Relaxed structures: Pm-3m VRh3(111) on Fm-3m ScB12(111)

1 cell of VRh3(111) on 1 of ScB12(111), with [01-1] along [10-1]; the film is strained by −1.9% and −1.9% in the plane and +1.1% along its normal. The learned potential PET-MAD placed the film on the substrate, for up to three pairs of terminations. DFT then relaxed up to 6 Å on each side of the interface, with the rest of the substrate held and the rest of the film rigid, and the same atoms of each slab alone.

The interface (36 B, 18 Rh, 3 Sc and 6 V atoms), relaxed in r2SCAN+rVV10:
63
Lattice="5.2314 0 0 -2.6157 4.5305 0 0 0 38.4" pbc="T T F"
B 2.627 0.598 7.182
B 1.822 1.978 7.188
B 3.417 1.983 7.179
Sc 2.609 4.53 7.913
B -0.865 2.529 8.412
B 0.863 2.526 8.411
B 0.004 4.023 8.405
B 1.728 0.02 9.857
B 3.503 0.02 9.86
B 0.881 1.483 9.859
B 4.346 1.485 9.859
B 1.77 3.015 9.868
B 3.46 3.016 9.868
B 0.001 2 11.302
B -0.883 3.532 11.303
B 0.882 3.534 11.305
Sc 2.616 1.51 11.982
B 0 1.023 12.671
B -1.73 4.019 12.671
B 1.73 4.019 12.671
B 1.772 0 14.117
B 3.459 0 14.117
B -0.886 1.535 14.117
B 0.886 1.535 14.117
B -1.73 2.996 14.117
B 1.73 2.996 14.117
B 0.881 0.518 15.562
B 4.342 0.502 15.559
B 2.626 3.508 15.562
Sc -0.011 3.026 16.369
B 1.73 1.014 16.925
B 3.487 0.993 16.922
B 2.625 2.524 16.924
B -0.854 1.492 18.373
B 0.836 1.491 18.382
B 1.744 3.049 18.375
B -1.748 3.059 18.385
B -0.905 4.518 18.38
B 0.899 4.513 18.378
V 5.224 0.001 19.882
Rh 2.614 0.007 20.383
Rh 1.31 2.263 20.38
Rh 3.916 2.255 20.382
V 2.608 1.512 22.464
Rh -1.317 3.776 22.546
Rh -0.007 1.512 22.558
Rh 1.299 3.776 22.557
Rh 1.299 0.75 24.749
Rh 3.919 0.753 24.747
V -0.006 3.02 24.667
Rh 2.612 3.024 24.749
V 5.226 0.003 26.862
Rh 1.3 2.265 26.923
Rh 3.919 2.265 26.922
Rh -0.006 4.528 26.923
Rh -0.011 1.503 29.099
Rh -1.32 3.78 29.099
Rh 1.307 3.774 29.099
V 2.606 1.507 29.242
V -0.004 3.025 31.125
Rh 1.307 0.771 31.288
Rh 3.89 0.756 31.286
Rh 2.615 3 31.288

The slab of Fm-3m ScB12(111) alone (36 B and 3 Sc atoms), relaxed in r2SCAN+rVV10:
39
Lattice="5.2314 0 0 -2.6157 4.5305 0 0 0 25.6" pbc="T T F"
B 2.627 0.598 7.079
B 1.822 1.978 7.085
B 3.417 1.983 7.077
Sc 2.609 4.53 7.81
B -0.865 2.529 8.309
B 0.863 2.526 8.309
B 0.004 4.023 8.302
B 1.728 0.02 9.754
B 3.503 0.02 9.758
B 0.881 1.483 9.756
B 4.346 1.485 9.756
B 1.77 3.015 9.766
B 3.46 3.016 9.765
B 0.001 2 11.199
B -0.883 3.532 11.201
B 0.882 3.534 11.202
Sc 2.616 1.51 11.879
B 0 1.023 12.568
B -1.73 4.019 12.568
B 1.73 4.019 12.568
B 1.772 0 14.015
B 3.459 0 14.015
B -0.886 1.535 14.015
B 0.886 1.535 14.015
B -1.73 2.996 14.015
B 1.73 2.996 14.015
B 2.617 3.525 15.431
B 0.887 0.521 15.48
B 4.358 0.53 15.477
Sc -0.006 2.933 16.055
B 2.608 2.522 16.765
B 1.709 1.022 16.916
B 3.54 1.041 16.926
B 3.649 2.582 18.138
B -0.893 4.155 18.118
B 0.901 4.169 18.117
B 1.591 2.587 18.157
B 0.882 1.099 18.502
B 4.396 1.104 18.488

The strained slab of Pm-3m VRh3(111) alone (18 Rh and 6 V atoms), relaxed in r2SCAN+rVV10:
24
Lattice="5.2314 0 0 -2.6157 4.5305 0 0 0 24" pbc="T T F"
Rh 2.629 0.008 6.532
Rh 1.328 2.241 6.533
Rh 3.912 2.248 6.532
V 5.207 0.004 6.703
V 2.628 1.496 8.54
Rh 0.006 1.501 8.727
Rh -1.299 3.764 8.735
Rh 1.313 3.762 8.727
Rh 1.305 0.752 10.904
Rh 3.913 0.752 10.896
Rh 2.61 3.013 10.904
V -0.01 3.017 10.979
V 2.617 4.526 13.034
Rh 1.307 2.257 13.095
Rh 3.926 2.257 13.095
Rh 0 4.52 13.095
Rh -0.005 1.495 15.271
Rh -1.313 3.772 15.271
Rh 1.314 3.766 15.271
V 2.612 1.499 15.414
V 0.002 3.017 17.297
Rh 3.897 0.748 17.458
Rh 1.314 0.763 17.46
Rh 2.621 2.992 17.46

The interface (36 B, 18 Rh, 3 Sc and 6 V atoms), relaxed in r2SCAN+rVV10:
63
Lattice="5.2314 0 0 -2.6157 4.5305 0 0 0 38.4" pbc="T T F"
B 0.521 1.291 7.09
B -1.232 4.315 7.085
B 4.051 1.319 7.389
B 3.203 2.821 7.413
B 0.44 4.413 7.446
B 1.44 2.688 7.46
B 0.043 1.988 8.706
B -0.858 3.602 8.713
B 0.87 3.516 8.845
Sc 2.602 1.498 9.565
B 0.003 1.028 10.125
B -1.717 4.044 10.127
B 1.749 4.024 10.173
B 1.772 0 11.588
B 3.459 0 11.588
B -0.886 1.535 11.588
B 0.886 1.535 11.588
B -1.73 2.996 11.588
B 1.73 2.996 11.588
B 0.886 0.511 13.035
B 4.345 0.511 13.035
B 2.616 3.508 13.035
Sc 0 3.02 13.723
B 1.722 1.002 14.409
B 3.497 1.004 14.404
B 2.619 2.54 14.399
B 0.824 1.512 15.847
B 1.704 3.037 15.825
B 0.862 4.499 15.836
B -0.862 1.509 15.858
B -1.752 3.044 15.869
B -0.903 4.514 15.872
B 2.636 0.493 17.299
B 1.742 2.013 17.285
B 3.499 2.018 17.31
Sc 5.204 0.009 17.834
B -0.87 2.516 18.677
B 0.887 2.51 18.667
B 0.015 4.03 18.673
Rh 0.017 1.507 20.388
Rh -1.292 3.777 20.388
Rh 1.327 3.77 20.387
V 2.628 1.511 20.509
V 0.014 3.019 22.542
Rh 1.326 0.754 22.601
Rh 3.937 0.752 22.599
Rh 2.633 3.013 22.599
Rh -1.292 2.263 24.798
Rh 1.321 2.264 24.799
Rh 0.014 4.526 24.797
V -2.602 4.528 24.878
V 2.629 1.512 26.931
Rh 0.013 1.507 26.991
Rh -1.296 3.774 26.991
Rh 1.323 3.774 26.991
Rh 1.326 0.752 29.167
Rh 3.931 0.758 29.167
Rh 2.624 3.011 29.168
V 0.009 3.016 29.31
V 0.015 0.003 31.194
Rh -1.289 2.28 31.356
Rh 1.294 2.265 31.354
Rh 0.018 4.509 31.356

The slab of Fm-3m ScB12(111) alone (36 B and 3 Sc atoms), relaxed in r2SCAN+rVV10:
39
Lattice="5.2314 0 0 -2.6157 4.5305 0 0 0 25.6" pbc="T T F"
B 0.521 1.291 7.079
B -1.232 4.315 7.075
B 4.051 1.319 7.379
B 1.44 2.688 7.45
B 3.203 2.821 7.402
B 0.44 4.413 7.435
B 0.043 1.988 8.696
B -0.858 3.602 8.702
B 0.87 3.516 8.834
Sc 2.602 1.498 9.554
B 0.003 1.028 10.114
B -1.717 4.044 10.116
B 1.749 4.024 10.162
B 1.772 0 11.577
B 3.459 0 11.577
B -0.886 1.535 11.577
B 0.886 1.535 11.577
B -1.73 2.996 11.577
B 1.73 2.996 11.577
B 0.886 0.511 13.024
B 4.345 0.511 13.024
B 2.616 3.508 13.024
Sc 0 3.02 13.713
B 1.722 1.018 14.395
B 3.493 0.977 14.402
B 2.636 2.539 14.398
B 0.838 1.513 15.832
B -1.704 3.067 15.827
B 1.759 0.007 15.858
B -0.855 1.511 15.857
B 1.776 3.028 15.884
B 0.925 4.498 15.86
B 2.707 0.506 17.306
B 1.709 1.919 17.305
B 3.435 2.091 17.287
Sc 0.001 0.03 17.878
B 0.756 2.442 18.544
B -0.825 2.627 18.49
B 0.149 3.914 18.496
